Relaxed crystal structures

YbCd2Sb2 (P-3m1), relaxed in r2SCAN:
{"group": "P-3m1", "cell": {"a": 4.681, "c": 7.492}, "sites": [["Yb", "1a", 0, 0, 0], ["Cd", "2d", "1/3", "2/3", 0.3681], ["Sb", "2d", "1/3", "2/3", 0.7665]]}

KZn2Sb2 (P-3m1), relaxed in r2SCAN:
{"group": "P-3m1", "cell": {"a": 4.299, "c": 8.869}, "sites": [["K", "1a", 0, 0, 0], ["Zn", "2d", "1/3", "2/3", 0.4078], ["Sb", "2d", "1/3", "2/3", 0.7125]]}

KMg2Sb2 (P-3m1), no spin, relaxed in r2SCAN:
{"group": "P-3m1", "cell": {"a": 4.686, "c": 8.647}, "sites": [["K", "1a", 0, 0, 0], ["Mg", "2d", "1/3", "2/3", 0.3873], ["Sb", "2d", "1/3", "2/3", 0.7219]]}

Li2ZrSb2 (P-3m1), relaxed in r2SCAN:
{"group": "P-3m1", "cell": {"a": 4.274, "c": 7.286}, "sites": [["Zr", "1a", 0, 0, 0], ["Li", "2d", "1/3", "2/3", 0.3776], ["Sb", "2d", "1/3", "2/3", 0.7728]]}

NaSn2Sb2 (P-3m1), relaxed in r2SCAN:
{"group": "P-3m1", "cell": {"a": 4.175, "c": 10.532}, "sites": [["Na", "1a", 0, 0, 0], ["Sn", "2d", "1/3", "2/3", 0.3681], ["Sb", "2d", "1/3", "2/3", 0.7846]]}

SrMn2Sb2 (P-3m1), relaxed in r2SCAN:
{"group": "P-3m1", "cell": {"a": 4.589, "c": 7.752}, "sites": [["Sr", "1a", 0, 0, 0], ["Mn", "2d", "1/3", "2/3", 0.3824], ["Sb", "2d", "1/3", "2/3", 0.7335]]}

Li2LaSb2 (P-3m1), no spin, relaxed in r2SCAN:
{"group": "P-3m1", "cell": {"a": 4.635, "c": 7.545}, "sites": [["La", "1a", 0, 0, 0], ["Li", "2d", "1/3", "2/3", 0.3751], ["Sb", "2d", "1/3", "2/3", 0.7529]]}

CsMn2Sb2 (P-3m1), relaxed in r2SCAN:
{"group": "P-3m1", "cell": {"a": 4.435, "c": 9.516}, "sites": [["Cs", "1a", 0, 0, 0], ["Mn", "2d", "1/3", "2/3", 0.4075], ["Sb", "2d", "1/3", "2/3", 0.6962]]}

LaZn2Sb2 (P-3m1), no spin, relaxed in r2SCAN:
{"group": "P-3m1", "cell": {"a": 4.641, "c": 7.089}, "sites": [["La", "1a", 0, 0, 0], ["Zn", "2d", "1/3", "2/3", 0.3395], ["Sb", "2d", "1/3", "2/3", 0.7246]]}
